Relaxed structures from a DFT study of Mn at the Σ3 (111)[1-10] symmetric tilt grain boundary in bcc Mo

They can include metastable forms and reference structures, such as a clean host or a free molecule. Learned potentials proposed many of the starting structures, and made any amorphous part.

A periodic cell (1 Mn and 127 Mo atoms, net moment 3.2 μB), relaxed in r2SCAN:
128
Lattice="12.6031 0 0 0 12.6031 0 0 0 12.6031" pbc="T T T"
Mn 0 0.001 0
Mo 3.116 0.001 0
Mo 6.301 0.001 0
Mo 9.486 0 0
Mo 0 3.117 -0.001
Mo 3.151 3.152 -0.001
Mo 6.301 3.15 0
Mo 9.452 3.151 0
Mo 0 6.302 0
Mo 3.15 6.302 -0.001
Mo 6.301 6.302 0
Mo 9.453 6.302 0
Mo -0.001 9.487 0
Mo 3.15 9.453 -0.001
Mo 6.301 9.454 0
Mo 9.452 9.453 0
Mo 1.584 1.585 1.584
Mo 4.726 1.575 1.574
Mo 7.875 1.575 1.574
Mo 11.019 1.586 1.584
Mo 1.574 4.728 1.573
Mo 4.725 4.726 1.575
Mo 7.878 4.725 1.574
Mo 11.029 4.728 1.573
Mo 1.574 7.877 1.573
Mo 4.724 7.879 1.575
Mo 7.878 7.879 1.574
Mo 11.028 7.876 1.574
Mo 1.584 11.02 1.584
Mo 4.727 11.03 1.573
Mo 7.875 11.029 1.574
Mo 11.017 11.018 1.585
Mo -0.001 0 3.115
Mo 6.301 0.001 3.149
Mo 6.301 3.15 3.149
Mo 0 6.302 3.149
Mo 3.149 6.302 3.149
Mo 9.454 6.302 3.15
Mo 6.301 9.454 3.149
Mo 3.151 0.001 3.151
Mo 9.452 0.001 3.151
Mo 0 3.151 3.15
Mo 3.151 3.151 3.15
Mo 9.452 3.152 3.151
Mo 6.301 6.302 3.153
Mo 0 9.453 3.15
Mo 3.151 9.453 3.15
Mo 9.452 9.453 3.151
Mo 1.573 1.575 4.726
Mo 4.724 1.576 4.724
Mo 7.878 1.575 4.724
Mo 11.029 1.575 4.726
Mo 1.575 4.725 4.724
Mo 4.726 4.727 4.726
Mo 7.877 4.727 4.726
Mo 11.028 4.725 4.724
Mo 1.575 7.879 4.724
Mo 4.726 7.878 4.726
Mo 7.877 7.878 4.726
Mo 11.028 7.879 4.724
Mo 1.573 11.03 4.727
Mo 4.724 11.029 4.724
Mo 7.878 11.029 4.724
Mo 11.029 11.03 4.727
Mo 0 0.001 6.301
Mo 3.149 0.001 6.301
Mo 6.301 0.001 6.301
Mo 9.454 0.001 6.301
Mo 0 3.15 6.301
Mo 3.149 3.15 6.301
Mo 6.301 3.154 6.301
Mo 9.453 3.15 6.301
Mo 0 6.302 6.301
Mo 3.153 6.302 6.301
Mo 6.301 6.302 6.301
Mo 9.449 6.302 6.302
Mo 6.302 9.45 6.301
Mo 0 9.454 6.301
Mo 3.149 9.454 6.301
Mo 9.453 9.454 6.301
Mo 1.574 1.575 7.875
Mo 4.724 1.575 7.878
Mo 7.878 1.575 7.878
Mo 11.029 1.575 7.876
Mo 1.574 4.726 7.878
Mo 4.726 4.727 7.877
Mo 7.877 4.727 7.877
Mo 11.028 4.725 7.878
Mo 1.574 7.879 7.878
Mo 4.726 7.878 7.877
Mo 7.877 7.877 7.877
Mo 11.028 7.879 7.878
Mo 1.573 11.03 7.876
Mo 4.724 11.029 7.878
Mo 7.878 11.029 7.878
Mo 11.029 11.029 7.876
Mo 6.301 6.302 9.45
Mo 0 0.001 9.487
Mo 3.151 0.001 9.452
Mo 6.301 0.001 9.454
Mo 9.452 0.001 9.452
Mo 0 3.151 9.452
Mo 3.15 3.151 9.451
Mo 6.301 3.15 9.453
Mo 9.452 3.151 9.452
Mo -0.001 6.302 9.453
Mo 3.149 6.302 9.453
Mo 9.453 6.302 9.454
Mo -0.001 9.453 9.452
Mo 3.15 9.453 9.451
Mo 6.301 9.454 9.453
Mo 9.452 9.453 9.452
Mo 1.585 1.586 11.017
Mo 4.727 1.575 11.029
Mo 7.876 1.574 11.03
Mo 11.018 1.584 11.019
Mo 1.574 4.728 11.028
Mo 4.724 4.725 11.028
Mo 7.878 4.725 11.028
Mo 11.029 4.727 11.029
Mo 1.573 7.876 11.029
Mo 4.724 7.879 11.028
Mo 7.878 7.878 11.028
Mo 11.028 7.877 11.029
Mo 1.584 11.018 11.019
Mo 4.727 11.03 11.028
Mo 7.876 11.029 11.029
Mo 11.019 11.019 11.019

A periodic cell (1 Mn and 128 Mo atoms), relaxed in r2SCAN:
129
Lattice="12.6031 0 0 0 12.6031 0 0 0 12.6031" pbc="T T T"
Mo 0 -0.001 0.001
Mo 3.151 0.016 0.004
Mo 6.305 -0.001 0.002
Mo 0.011 3.148 0.001
Mo 6.308 3.068 0.01
Mo 3.168 3.161 0.001
Mo 0.001 6.297 0.002
Mo 3.067 6.305 0.004
Mo 9.537 6.294 0.007
Mo 9.439 9.435 0
Mo 3.108 9.495 0.005
Mo 6.298 9.534 0.004
Mo 12.586 9.453 0.004
Mo 9.453 12.592 0
Mo 5.791 6.806 0.154
Mo 1.582 1.583 1.576
Mo 4.727 1.575 1.581
Mo 7.89 1.552 1.587
Mo 11.032 1.57 1.569
Mo 1.58 4.726 1.583
Mo 4.743 4.734 1.59
Mo 11.051 4.713 1.587
Mo 1.533 7.888 1.589
Mo 7.865 7.86 1.589
Mo 11.025 7.875 1.582
Mo 1.558 11.045 1.579
Mo 7.877 11.022 1.582
Mo 11.019 11.021 1.577
Mo 4.716 11.068 1.589
Mo 7.975 4.627 1.796
Mo 4.56 8.044 1.765
Mo 3.163 3.161 3.148
Mo 9.442 9.438 3.148
Mo 3.143 0.017 3.162
Mo 6.302 0 3.158
Mo 12.601 0.001 3.15
Mo 0.016 3.146 3.154
Mo 6.295 3.123 3.188
Mo 9.495 3.108 3.19
Mo 0.001 6.3 3.157
Mo 3.123 6.3 3.183
Mo 6.292 6.313 3.173
Mo 9.48 6.307 3.187
Mo 3.104 9.499 3.199
Mo 6.303 9.48 3.182
Mo 12.586 9.458 3.162
Mo 9.456 12.586 3.152
Mo 1.581 1.576 4.727
Mo 4.726 1.574 4.731
Mo 7.885 1.558 4.733
Mo 11.043 1.559 4.725
Mo 1.583 4.723 4.732
Mo 4.73 4.729 4.738
Mo 11.043 4.718 4.733
Mo 1.563 7.878 4.744
Mo 7.874 7.872 4.737
Mo 11.028 7.876 4.73
Mo 1.563 11.04 4.738
Mo 4.725 11.039 4.743
Mo 7.881 11.019 4.732
Mo 11.025 11.021 4.727
Mo 7.884 4.718 4.766
Mo 4.719 7.883 4.766
Mo 3.155 0.006 6.307
Mo 0.021 3.145 6.298
Mo 6.303 3.139 6.3
Mo 9.471 3.131 6.289
Mo 3.16 3.154 6.304
Mo 0.009 6.298 6.303
Mo 3.155 6.302 6.314
Mo 6.303 6.299 6.314
Mo 9.463 6.298 6.299
Mo 6.3 9.448 6.313
Mo 9.448 9.441 6.303
Mo 12.596 9.448 6.307
Mo 3.144 9.458 6.309
Mo 0.008 12.594 6.298
Mo 6.304 12.594 6.303
Mo 9.456 12.581 6.298
Mo 7.889 4.714 7.819
Mo 7.887 1.542 7.855
Mo 11.056 1.546 7.863
Mo 1.588 1.57 7.878
Mo 4.725 1.567 7.874
Mo 1.591 4.72 7.88
Mo 4.739 4.727 7.882
Mo 11.059 4.714 7.854
Mo 1.576 7.873 7.877
Mo 4.729 7.874 7.88
Mo 7.876 7.864 7.883
Mo 11.036 7.876 7.873
Mo 1.574 11.028 7.883
Mo 4.729 11.027 7.878
Mo 7.883 11.011 7.879
Mo 11.033 11.014 7.878
Mo 9.558 3.044 9.361
Mo 0.036 3.138 9.446
Mo 6.287 3.096 9.405
Mo 9.506 6.314 9.404
Mo 3.128 9.475 9.43
Mo 9.463 12.567 9.445
Mo 3.151 0.008 9.453
Mo 3.168 3.154 9.457
Mo 0.015 6.297 9.45
Mo 3.144 6.293 9.45
Mo 6.304 6.296 9.481
Mo 9.448 9.434 9.457
Mo 6.309 9.457 9.45
Mo 12.595 9.451 9.452
Mo 0.008 12.594 9.452
Mo 6.306 12.587 9.451
Mo 8.093 4.509 10.673
Mo 4.613 7.99 10.928
Mo 7.895 1.532 11.012
Mo 1.588 1.577 11.03
Mo 4.728 1.564 11.024
Mo 11.05 1.55 11.032
Mo 1.592 4.722 11.027
Mo 4.766 4.727 11.039
Mo 11.071 4.706 11.011
Mo 7.874 7.834 11.039
Mo 1.55 7.883 11.023
Mo 11.038 7.873 11.024
Mo 1.565 11.036 11.032
Mo 7.879 11.009 11.027
Mo 11.024 11.013 11.03
Mo 4.719 11.052 11.024
Mn 7.218 5.388 12.398
Mo 9.468 3.133 12.596

A periodic cell (1 Mn and 119 Mo atoms, net moment 1.5 μB), relaxed in r2SCAN with the first 20 atoms held:
120
Lattice="8.9117 0 0 4.4559 7.7178 0 0 0 27.8113" pbc="T T T"
Mo 3.343 1.931 0.007
Mo 7.799 1.931 0.007
Mo 5.571 5.79 0.007
Mo 10.027 5.79 0.007
Mo 1.059 0.777 1.217
Mo 5.514 0.777 1.217
Mo 3.287 4.636 1.217
Mo 7.742 4.636 1.217
Mo 5.517 3.34 1.918
Mo 9.973 3.34 1.918
Mo 7.745 7.199 1.918
Mo 12.201 7.199 1.918
Mo 5.622 3.091 25.906
Mo 10.078 3.091 25.906
Mo 7.85 6.95 25.906
Mo 12.306 6.95 25.906
Mo 1.17 0.511 26.603
Mo 5.626 0.511 26.603
Mo 3.398 4.37 26.603
Mo 7.854 4.37 26.603
Mo 3.285 2.064 2.867
Mo 7.742 2.063 2.866
Mo 5.514 5.922 2.867
Mo 9.969 5.922 2.866
Mo 1.062 0.769 3.796
Mo 5.518 0.77 3.795
Mo 3.291 4.628 3.795
Mo 7.746 4.629 3.795
Mo 5.516 3.349 4.695
Mo 9.971 3.35 4.696
Mo 7.744 7.208 4.695
Mo 12.198 7.208 4.695
Mo 3.286 2.059 5.597
Mo 7.745 2.059 5.596
Mo 5.515 5.919 5.598
Mo 9.972 5.918 5.596
Mo 1.061 0.772 6.518
Mo 5.516 0.773 6.521
Mo 3.289 4.633 6.521
Mo 7.744 4.633 6.521
Mo 5.517 3.345 7.418
Mo 9.973 3.345 7.428
Mo 7.745 7.205 7.427
Mo 12.201 7.206 7.428
Mo 7.751 2.058 8.35
Mo 3.284 2.059 8.35
Mo 5.518 5.925 8.351
Mo 9.974 5.919 8.354
Mo 7.741 4.631 9.25
Mo 1.063 0.771 9.265
Mo 5.517 0.777 9.25
Mo 3.294 4.63 9.251
Mo 5.521 3.337 10.117
Mo 9.976 3.343 10.156
Mo 7.75 7.194 10.152
Mo 12.202 7.194 10.154
Mo 3.31 2.072 11.093
Mo 7.73 2.07 11.088
Mo 5.518 5.886 11.101
Mo 9.975 5.917 11.066
Mo 1.069 0.76 12.036
Mo 5.522 0.786 12.052
Mo 3.333 4.605 12.072
Mo 7.717 4.609 12.069
Mn 5.525 3.319 12.553
Mo 9.975 3.348 12.703
Mo 7.753 7.198 12.701
Mo 12.197 7.199 12.704
Mo 3.357 1.931 13.914
Mo 7.795 1.928 13.905
Mo 5.572 5.756 13.929
Mo 10.029 5.784 13.913
Mo 5.612 3.115 14.929
Mo 10.087 3.074 15.114
Mo 7.838 6.934 15.113
Mo 12.327 6.929 15.113
Mo 1.166 0.522 15.829
Mo 5.623 0.541 15.773
Mo 3.403 4.37 15.822
Mo 7.837 4.367 15.803
Mo 3.418 1.801 16.735
Mo 7.833 1.804 16.728
Mo 5.628 5.639 16.749
Mo 10.081 5.657 16.751
Mo 5.624 3.085 17.643
Mo 10.078 3.088 17.685
Mo 7.855 6.948 17.68
Mo 12.304 6.951 17.682
Mo 1.17 0.512 18.568
Mo 5.628 0.513 18.569
Mo 3.401 4.364 18.571
Mo 7.853 4.363 18.57
Mo 3.401 1.799 19.471
Mo 7.851 1.799 19.471
Mo 5.626 5.654 19.472
Mo 10.082 5.657 19.476
Mo 5.626 3.083 20.388
Mo 10.082 3.083 20.398
Mo 7.853 6.942 20.396
Mo 12.311 6.941 20.397
Mo 1.17 0.509 21.305
Mo 5.626 0.51 21.303
Mo 3.399 4.368 21.305
Mo 7.854 4.368 21.305
Mo 3.401 1.793 22.227
Mo 7.853 1.793 22.227
Mo 5.627 5.649 22.228
Mo 10.082 5.652 22.227
Mo 5.627 3.079 23.134
Mo 10.083 3.08 23.133
Mo 7.855 6.939 23.132
Mo 12.311 6.939 23.132
Mo 1.169 0.516 24.025
Mo 5.625 0.515 24.027
Mo 3.396 4.375 24.027
Mo 7.853 4.374 24.027
Mo 3.399 1.793 24.958
Mo 7.855 1.793 24.959
Mo 5.627 5.652 24.957
Mo 10.083 5.652 24.958

A periodic cell (1 Mn and 119 Mo atoms, net moment 1.5 μB), relaxed in r2SCAN with the first 20 atoms held:
120
Lattice="8.9117 0 0 4.4559 7.7178 0 0 0 27.8113" pbc="T T T"
Mo 3.343 1.931 0.007
Mo 7.799 1.931 0.007
Mo 5.571 5.79 0.007
Mo 10.027 5.79 0.007
Mo 1.059 0.777 1.217
Mo 5.514 0.777 1.217
Mo 3.287 4.636 1.217
Mo 7.742 4.636 1.217
Mo 5.517 3.34 1.918
Mo 9.973 3.34 1.918
Mo 7.745 7.199 1.918
Mo 12.201 7.199 1.918
Mo 5.622 3.091 25.906
Mo 10.078 3.091 25.906
Mo 7.85 6.95 25.906
Mo 12.306 6.95 25.906
Mo 1.17 0.511 26.603
Mo 5.626 0.511 26.603
Mo 3.398 4.37 26.603
Mo 7.854 4.37 26.603
Mo 3.285 2.063 2.865
Mo 7.741 2.063 2.865
Mo 5.513 5.923 2.865
Mo 9.969 5.922 2.865
Mo 1.062 0.769 3.797
Mo 5.517 0.769 3.796
Mo 3.289 4.628 3.796
Mo 7.745 4.628 3.796
Mo 5.514 3.349 4.689
Mo 9.97 3.349 4.691
Mo 7.742 7.207 4.69
Mo 12.199 7.207 4.69
Mo 3.287 2.06 5.594
Mo 7.741 2.06 5.594
Mo 5.514 5.915 5.596
Mo 9.97 5.917 5.595
Mo 1.059 0.772 6.517
Mo 5.515 0.772 6.516
Mo 3.287 4.63 6.519
Mo 7.742 4.63 6.518
Mo 5.515 3.344 7.434
Mo 9.97 3.344 7.426
Mo 7.743 7.205 7.424
Mo 12.199 7.205 7.425
Mo 9.971 5.919 8.346
Mo 3.289 2.062 8.351
Mo 7.741 2.061 8.35
Mo 5.515 5.915 8.35
Mo 1.06 0.77 9.254
Mo 5.513 0.776 9.251
Mo 3.29 4.63 9.254
Mo 7.737 4.632 9.253
Mo 9.975 3.339 10.143
Mo 7.743 7.193 10.138
Mo 12.203 7.191 10.14
Mo 5.517 3.338 10.179
Mo 3.301 2.071 11.084
Mo 7.73 2.068 11.076
Mo 5.513 5.894 11.096
Mo 9.972 5.915 11.071
Mo 1.066 0.759 11.995
Mo 5.519 0.771 11.998
Mo 3.312 4.609 12.045
Mo 7.731 4.612 12.026
Mo 9.963 3.332 12.706
Mo 7.742 7.212 12.707
Mo 12.198 7.219 12.708
Mo 5.529 3.308 12.893
Mo 3.358 1.937 13.908
Mo 7.777 1.941 13.899
Mo 5.571 5.782 13.921
Mo 10.027 5.789 13.911
Mo 10.085 3.092 15.12
Mo 7.861 6.941 15.118
Mo 12.308 6.941 15.118
Mn 5.617 3.103 15.27
Mo 1.169 0.525 15.786
Mo 5.629 0.562 15.751
Mo 3.419 4.366 15.767
Mo 7.827 4.36 15.756
Mo 3.424 1.812 16.729
Mo 7.83 1.816 16.723
Mo 5.629 5.64 16.736
Mo 10.085 5.659 16.757
Mo 5.626 3.093 17.706
Mo 10.081 3.096 17.671
Mo 7.858 6.95 17.667
Mo 12.307 6.951 17.669
Mo 1.172 0.516 18.558
Mo 5.63 0.518 18.571
Mo 3.404 4.369 18.574
Mo 7.854 4.369 18.573
Mo 3.396 1.799 19.472
Mo 7.861 1.799 19.471
Mo 5.629 5.666 19.472
Mo 10.084 5.661 19.468
Mo 5.628 3.086 20.405
Mo 10.084 3.086 20.396
Mo 7.855 6.945 20.394
Mo 12.312 6.945 20.395
Mo 1.172 0.511 21.304
Mo 5.628 0.512 21.301
Mo 3.4 4.372 21.301
Mo 7.856 4.371 21.301
Mo 3.399 1.794 22.225
Mo 7.857 1.794 22.224
Mo 5.628 5.655 22.226
Mo 10.084 5.654 22.226
Mo 5.628 3.082 23.127
Mo 10.084 3.083 23.127
Mo 7.857 6.94 23.127
Mo 12.311 6.94 23.128
Mo 1.169 0.517 24.027
Mo 5.625 0.518 24.028
Mo 3.397 4.376 24.028
Mo 7.853 4.375 24.028
Mo 3.4 1.794 24.956
Mo 7.856 1.794 24.956
Mo 5.628 5.653 24.956
Mo 10.083 5.652 24.956

A periodic cell (1 Mn and 120 Mo atoms, net moment 1.4 μB), relaxed in r2SCAN with the first 20 atoms held:
121
Lattice="8.9117 0 0 4.4559 7.7178 0 0 0 27.8113" pbc="T T T"
Mo 3.343 1.931 0.007
Mo 7.799 1.931 0.007
Mo 5.571 5.79 0.007
Mo 10.027 5.79 0.007
Mo 1.059 0.777 1.217
Mo 5.514 0.777 1.217
Mo 3.287 4.636 1.217
Mo 7.742 4.636 1.217
Mo 5.517 3.34 1.918
Mo 9.973 3.34 1.918
Mo 7.745 7.199 1.918
Mo 12.201 7.199 1.918
Mo 5.622 3.091 25.906
Mo 10.078 3.091 25.906
Mo 7.85 6.95 25.906
Mo 12.306 6.95 25.906
Mo 1.17 0.511 26.603
Mo 5.626 0.511 26.603
Mo 3.398 4.37 26.603
Mo 7.854 4.37 26.603
Mo 3.288 2.058 2.846
Mo 7.743 2.057 2.845
Mo 5.515 5.916 2.845
Mo 9.971 5.916 2.844
Mo 1.066 0.76 3.771
Mo 5.521 0.76 3.775
Mo 3.294 4.617 3.775
Mo 7.748 4.617 3.775
Mo 5.52 3.334 4.656
Mo 9.976 3.336 4.654
Mo 7.75 7.193 4.655
Mo 12.203 7.193 4.654
Mo 3.293 2.041 5.555
Mo 7.749 2.041 5.555
Mo 5.521 5.9 5.554
Mo 9.977 5.9 5.551
Mo 1.068 0.751 6.464
Mo 5.524 0.752 6.472
Mo 3.298 4.609 6.472
Mo 7.75 4.609 6.472
Mo 5.526 3.32 7.375
Mo 9.982 3.328 7.37
Mo 7.762 7.174 7.368
Mo 12.201 7.174 7.369
Mo 3.305 2.034 8.283
Mo 7.75 2.034 8.283
Mo 5.527 5.883 8.283
Mo 9.984 5.887 8.277
Mo 1.072 0.74 9.123
Mo 5.53 0.736 9.195
Mo 3.3 4.595 9.196
Mo 7.758 4.595 9.196
Mo 5.533 3.301 10.088
Mo 9.988 3.323 10.071
Mo 7.78 7.15 10.064
Mo 12.197 7.151 10.067
Mo 3.325 2.024 10.986
Mo 7.742 2.025 10.989
Mo 5.534 5.85 10.981
Mo 9.991 5.868 11.015
Mo 1.079 0.723 11.683
Mo 5.538 0.719 11.961
Mo 3.311 4.574 11.962
Mo 7.764 4.574 11.962
Mo 5.537 3.289 12.679
Mo 9.995 3.282 12.681
Mo 7.78 7.135 12.652
Mo 12.216 7.138 12.664
Mn 1.109 0.642 13.912
Mo 3.333 1.925 13.913
Mo 7.802 1.927 13.913
Mo 5.569 5.797 13.911
Mo 10.024 5.789 13.913
Mo 5.599 3.139 15.144
Mo 7.826 7.007 15.144
Mo 10.054 3.163 15.173
Mo 12.277 7.003 15.155
Mo 5.601 0.571 15.863
Mo 3.376 4.428 15.86
Mo 7.826 4.428 15.86
Mo 1.149 0.562 16.14
Mo 3.396 1.859 16.839
Mo 7.814 1.858 16.841
Mo 5.605 5.682 16.834
Mo 10.06 5.71 16.809
Mo 5.606 3.132 17.736
Mo 10.063 3.152 17.759
Mo 7.853 6.978 17.753
Mo 12.272 6.978 17.756
Mo 5.61 0.55 18.627
Mo 3.382 4.411 18.628
Mo 7.838 4.411 18.628
Mo 1.155 0.547 18.701
Mo 3.39 1.837 19.54
Mo 7.834 1.838 19.54
Mo 5.612 5.686 19.54
Mo 10.068 5.694 19.546
Mo 5.614 3.114 20.448
Mo 10.07 3.122 20.455
Mo 7.85 6.968 20.453
Mo 12.29 6.968 20.454
Mo 1.161 0.536 21.358
Mo 5.616 0.537 21.351
Mo 3.389 4.394 21.351
Mo 7.843 4.394 21.351
Mo 3.391 1.813 22.267
Mo 7.846 1.813 22.267
Mo 5.619 5.673 22.268
Mo 10.074 5.673 22.271
Mo 5.621 3.096 23.167
Mo 10.076 3.098 23.168
Mo 7.849 6.955 23.169
Mo 12.303 6.954 23.168
Mo 5.62 0.528 24.047
Mo 3.393 4.386 24.048
Mo 7.847 4.385 24.048
Mo 1.164 0.527 24.052
Mo 3.397 1.8 24.977
Mo 7.852 1.8 24.977
Mo 5.625 5.658 24.978
Mo 10.081 5.658 24.979

A periodic cell (1 Mn and 119 Mo atoms, net moment 3 μB), relaxed in r2SCAN with the first 20 atoms held:
120
Lattice="8.9117 0 0 4.4559 7.7178 0 0 0 27.8113" pbc="T T T"
Mo 3.343 1.931 0.007
Mo 7.799 1.931 0.007
Mo 5.571 5.79 0.007
Mo 10.027 5.79 0.007
Mo 1.059 0.777 1.217
Mo 5.514 0.777 1.217
Mo 3.287 4.636 1.217
Mo 7.742 4.636 1.217
Mo 5.517 3.34 1.918
Mo 9.973 3.34 1.918
Mo 7.745 7.199 1.918
Mo 12.201 7.199 1.918
Mo 5.622 3.091 25.906
Mo 10.078 3.091 25.906
Mo 7.85 6.95 25.906
Mo 12.306 6.95 25.906
Mo 1.17 0.511 26.603
Mo 5.626 0.511 26.603
Mo 3.398 4.37 26.603
Mo 7.854 4.37 26.603
Mo 3.284 2.064 2.86
Mo 7.74 2.064 2.859
Mo 5.512 5.923 2.86
Mo 9.968 5.922 2.859
Mo 1.06 0.77 3.791
Mo 5.516 0.77 3.791
Mo 3.288 4.63 3.792
Mo 7.744 4.63 3.792
Mo 5.513 3.349 4.681
Mo 9.968 3.35 4.681
Mo 7.741 7.208 4.682
Mo 12.196 7.209 4.682
Mo 3.284 2.06 5.584
Mo 7.74 2.06 5.584
Mo 5.512 5.919 5.584
Mo 9.967 5.919 5.586
Mo 1.056 0.775 6.505
Mo 5.512 0.775 6.506
Mo 3.284 4.633 6.505
Mo 7.74 4.633 6.505
Mo 5.512 3.348 7.412
Mo 9.968 3.346 7.413
Mo 7.738 7.207 7.413
Mo 12.197 7.207 7.413
Mo 3.284 2.063 8.332
Mo 7.739 2.063 8.331
Mo 5.511 5.922 8.331
Mo 9.967 5.922 8.33
Mo 1.055 0.775 9.243
Mo 5.51 0.773 9.238
Mo 3.282 4.634 9.239
Mo 7.739 4.634 9.238
Mo 5.513 3.339 10.122
Mo 9.969 3.343 10.124
Mo 7.745 7.196 10.127
Mo 12.193 7.197 10.127
Mo 3.286 2.061 11.063
Mo 7.735 2.062 11.063
Mo 5.511 5.92 11.06
Mo 9.967 5.922 11.072
Mo 1.058 0.767 11.986
Mo 5.514 0.767 12.004
Mo 3.287 4.623 11.995
Mo 7.742 4.623 11.998
Mo 5.51 3.349 12.68
Mo 9.968 3.333 12.692
Mo 7.735 7.2 12.692
Mo 12.203 7.201 12.693
Mo 10.023 5.783 13.934
Mo 3.316 1.918 13.955
Mo 7.809 1.921 13.953
Mo 5.564 5.813 13.953
Mo 5.618 3.083 15.099
Mo 10.071 3.128 15.117
Mo 7.881 6.931 15.114
Mo 12.266 6.935 15.116
Mn 1.163 0.52 15.716
Mo 3.386 4.385 15.847
Mo 7.844 4.384 15.85
Mo 5.615 0.522 15.857
Mo 3.408 1.809 16.765
Mo 7.831 1.81 16.766
Mo 5.62 5.643 16.762
Mo 10.078 5.657 16.774
Mo 5.619 3.094 17.708
Mo 10.074 3.057 17.684
Mo 7.821 6.964 17.691
Mo 12.33 6.966 17.689
Mo 1.167 0.51 18.605
Mo 5.622 0.509 18.59
Mo 3.392 4.372 18.589
Mo 7.853 4.372 18.589
Mo 3.399 1.803 19.491
Mo 7.846 1.802 19.491
Mo 5.622 5.654 19.492
Mo 10.079 5.656 19.477
Mo 5.623 3.085 20.409
Mo 10.079 3.088 20.412
Mo 7.855 6.94 20.412
Mo 12.303 6.941 20.412
Mo 1.169 0.509 21.305
Mo 5.623 0.507 21.316
Mo 3.393 4.371 21.316
Mo 7.855 4.372 21.316
Mo 3.397 1.794 22.235
Mo 7.853 1.793 22.235
Mo 5.625 5.653 22.235
Mo 10.081 5.652 22.239
Mo 5.625 3.081 23.139
Mo 10.081 3.076 23.137
Mo 7.85 6.942 23.138
Mo 12.312 6.942 23.137
Mo 1.168 0.516 24.035
Mo 5.623 0.516 24.032
Mo 3.396 4.375 24.032
Mo 7.851 4.374 24.032
Mo 3.399 1.794 24.963
Mo 7.854 1.794 24.963
Mo 5.627 5.651 24.963
Mo 10.082 5.651 24.958

A periodic cell (1 Mn and 119 Mo atoms, net moment 3 μB), relaxed in r2SCAN with the first 20 atoms held:
120
Lattice="8.9117 0 0 4.4559 7.7178 0 0 0 27.8113" pbc="T T T"
Mo 3.343 1.931 0.007
Mo 7.799 1.931 0.007
Mo 5.571 5.79 0.007
Mo 10.027 5.79 0.007
Mo 1.059 0.777 1.217
Mo 5.514 0.777 1.217
Mo 3.287 4.636 1.217
Mo 7.742 4.636 1.217
Mo 5.517 3.34 1.918
Mo 9.973 3.34 1.918
Mo 7.745 7.199 1.918
Mo 12.201 7.199 1.918
Mo 5.622 3.091 25.906
Mo 10.078 3.091 25.906
Mo 7.85 6.95 25.906
Mo 12.306 6.95 25.906
Mo 1.17 0.511 26.603
Mo 5.626 0.511 26.603
Mo 3.398 4.37 26.603
Mo 7.854 4.37 26.603
Mo 3.285 2.064 2.859
Mo 7.739 2.064 2.859
Mo 5.512 5.922 2.859
Mo 9.968 5.923 2.864
Mo 1.059 0.771 3.788
Mo 5.515 0.771 3.79
Mo 3.287 4.63 3.791
Mo 7.742 4.63 3.791
Mo 9.967 3.346 4.684
Mo 5.511 3.35 4.683
Mo 7.736 7.211 4.685
Mo 12.198 7.211 4.685
Mo 3.282 2.061 5.587
Mo 7.737 2.061 5.587
Mo 5.51 5.92 5.586
Mo 9.966 5.92 5.582
Mo 1.053 0.777 6.516
Mo 5.51 0.771 6.505
Mo 3.278 4.636 6.506
Mo 7.741 4.635 6.506
Mo 5.509 3.348 7.413
Mo 9.965 3.353 7.409
Mo 7.74 7.204 7.41
Mo 12.189 7.204 7.41
Mo 3.285 2.065 8.33
Mo 7.731 2.065 8.329
Mo 5.509 5.918 8.329
Mo 9.963 5.925 8.345
Mo 1.051 0.776 9.218
Mo 5.507 0.773 9.235
Mo 3.276 4.635 9.234
Mo 7.737 4.635 9.233
Mo 5.51 3.34 10.114
Mo 9.965 3.312 10.13
Mo 7.707 7.215 10.137
Mo 12.222 7.215 10.134
Mo 9.961 5.922 11.049
Mo 3.293 2.069 11.058
Mo 7.722 2.068 11.06
Mo 5.507 5.899 11.057
Mo 5.513 0.759 11.975
Mo 3.281 4.622 11.967
Mo 7.742 4.62 11.973
Mn 1.053 0.77 12.105
Mo 5.504 3.343 12.72
Mo 9.967 3.38 12.708
Mo 7.766 7.178 12.703
Mo 12.162 7.175 12.704
Mo 3.315 1.919 13.87
Mo 7.816 1.918 13.875
Mo 5.566 5.806 13.87
Mo 10.02 5.795 13.894
Mo 5.629 3.083 15.139
Mo 10.078 3.087 15.129
Mo 7.845 6.953 15.128
Mo 12.314 6.955 15.128
Mo 1.169 0.521 15.837
Mo 5.623 0.524 15.829
Mo 3.397 4.381 15.819
Mo 7.849 4.382 15.824
Mo 3.4 1.804 16.759
Mo 7.854 1.803 16.763
Mo 5.626 5.656 16.759
Mo 10.084 5.66 16.75
Mo 5.623 3.094 17.7
Mo 10.08 3.098 17.695
Mo 12.305 6.95 17.696
Mo 7.854 6.95 17.698
Mo 1.172 0.513 18.58
Mo 5.627 0.512 18.584
Mo 3.399 4.373 18.585
Mo 7.856 4.373 18.585
Mo 3.399 1.802 19.49
Mo 7.855 1.802 19.49
Mo 5.627 5.66 19.49
Mo 10.083 5.66 19.492
Mo 5.627 3.086 20.41
Mo 10.082 3.084 20.409
Mo 7.853 6.946 20.409
Mo 12.312 6.946 20.409
Mo 1.171 0.512 21.317
Mo 5.627 0.513 21.317
Mo 3.399 4.371 21.316
Mo 7.854 4.371 21.316
Mo 3.399 1.795 22.237
Mo 7.855 1.794 22.238
Mo 5.627 5.654 22.237
Mo 10.083 5.653 22.236
Mo 5.628 3.082 23.141
Mo 10.083 3.082 23.14
Mo 7.856 6.94 23.141
Mo 12.311 6.94 23.141
Mo 1.169 0.517 24.031
Mo 5.625 0.516 24.031
Mo 3.396 4.376 24.031
Mo 7.853 4.376 24.031
Mo 3.4 1.793 24.963
Mo 7.855 1.793 24.963
Mo 5.627 5.652 24.963
Mo 10.083 5.652 24.963
